Relaxed structures: Ti3InO

In Ti3InO, a fraction x of the In atoms was replaced by Al. Every composition used one cell of 10 atoms with 2 of these sites, and the atoms and the lattice relaxed.

Ti6AlInO2 (Amm2), relaxed in PBEsol (GPAW):
{"group": "Amm2", "cell": {"a": 8.576, "b": 3.031, "c": 10.794}, "sites": [["Al", "2b", 0.5, 0, 0.7471], ["In", "2a", 0, 0, 0.2518], ["O", "4c", 0.2512, 0, 0.9993], ["Ti", "2a", 0, 0, 0.9769], ["Ti", "2b", 0.5, 0, 0.0296], ["Ti", "4c", 0.2307, 0, 0.6245], ["Ti", "4c", 0.2848, 0, 0.3734]]}

Ti3AlO (Cmcm), relaxed in PBEsol (GPAW):
{"group": "Cmcm", "cell": {"a": 3.013, "b": 10.61, "c": 8.451}, "sites": [["Al", "4c", 0, 0.2522, 0.25], ["O", "4a", 0, 0, 0], ["Ti", "4c", 0, 0.0315, 0.75], ["Ti", "8f", 0, 0.3703, 0.5292]]}
